Relaxed structures: Fm-3m MgSe(100) on Fd-3m Ge(100)

1 cell of MgSe(100) on 1 of Ge(100), with [01-1] along [011]; the film is strained by +3.8% and +3.8% in the plane and −1.9% along its normal. The learned potential PET-MAD placed the film on the substrate, for up to three pairs of terminations. DFT then relaxed up to 6 Å on each side of the interface, with the rest of the substrate held and the rest of the film rigid, and the same atoms of each slab alone.

The interface (16 Ge, 2 H, 7 Mg and 7 Se atoms), relaxed in r2SCAN+rVV10:
32
Lattice="4.0008 0 0 0 4.0008 0 0 0 53.76" pbc="T T F"
H 1.194 2.016 6.645
H 2.812 2.007 6.65
Ge 0.005 2.009 7.589
Ge 0.003 0.008 8.966
Ge 2.004 0.005 10.376
Ge 2.001 2.005 11.796
Ge 0 2 13.213
Ge 0 0 14.628
Ge 2 0 16.042
Ge 2 2 17.457
Ge 0 2 18.871
Ge 0 0 20.286
Ge 2 0 21.7
Ge 2 2 23.115
Ge 0.002 1.986 24.538
Ge 3.964 3.986 25.965
Ge 1.95 0.009 27.425
Ge 2.663 2.016 28.719
Mg 3.661 1.081 31.094
Se 1.508 3.119 31.055
Se 3.574 1.016 33.746
Mg 1.597 2.993 33.736
Mg 3.578 1.009 36.419
Se 1.578 3.009 36.419
Se 3.578 1.009 39.093
Mg 1.578 3.009 39.093
Mg 3.578 1.009 41.768
Se 1.578 3.009 41.768
Se 3.578 1.005 44.408
Mg 1.587 3.014 44.495
Mg 3.581 1.012 46.992
Se 1.578 3.004 47.187

The strained slab of Fm-3m MgSe(100) alone (7 Mg and 7 Se atoms), relaxed in r2SCAN+rVV10:
14
Lattice="4.0008 0 0 0 4.0008 0 0 0 30.24" pbc="T T F"
Se 1.561 2.9 7.005
Mg 3.561 0.901 7.22
Mg 1.563 2.901 9.713
Se 3.562 0.9 9.797
Mg 3.563 0.902 12.446
Se 1.562 2.902 12.446
Se 3.563 0.902 15.12
Mg 1.562 2.902 15.12
Mg 3.563 0.902 17.795
Se 1.562 2.902 17.795
Se 3.562 0.898 20.435
Mg 1.571 2.906 20.522
Mg 3.565 0.904 23.019
Se 1.563 2.897 23.214
